Relaxed surfaces of GeNbO3F (P21/c)

Miller indices refer to the conventional cell with roughly a = 12.1 Å, b = 4.8 Å, c = 5.6 Å, beta = 93.0°. A slab's termination, or an adsorbate's site, needn't be the most stable one. Unless it was free, the lattice is the bulk crystal's, which may come from another functional.

A (100) slab (4 F, 4 Ge, 4 Nb and 12 O atoms), relaxed in r2SCAN:
24
Lattice="4.8396 0 0 0 5.5884 0 0 0 25.294" pbc="T T F"
F 3.397 2.248 7.397
F 3.862 5.043 7.397
Ge 4.616 1.014 8.364
Ge 2.644 3.808 8.364
O 3.328 0.732 9.632
O 3.931 3.526 9.632
O 1.363 2.433 10.773
O 1.057 5.227 10.773
Nb 2.459 1.041 11.262
Nb 4.8 3.835 11.262
O 3.891 2.05 12.146
O 3.368 4.845 12.146
O 1.471 0.86 13.148
O 0.948 3.654 13.148
Nb 0.039 1.87 14.032
Nb 2.38 4.664 14.032
O 3.783 0.478 14.521
O 3.476 3.272 14.521
O 0.909 2.179 15.662
O 1.511 4.973 15.662
Ge 2.196 1.897 16.93
Ge 0.224 4.691 16.93
F 0.978 0.662 17.897
F 1.442 3.456 17.897
